Relaxed structures: bilayer HfNCl

The layers stand free in vacuum.

One layer alone (2 Cl, 2 Hf and 2 N atoms), relaxed in r2SCAN+rVV10:
6
Lattice="3.5644 0 0 -1.7822 3.0869 0 0 0 30.24" pbc="T T F"
Cl 0 0 16.631
Hf 1.782 1.029 18.437
N 0 2.058 18.885
N 1.782 1.029 20.595
Hf 0 2.058 21.042
Cl 0 0 22.847
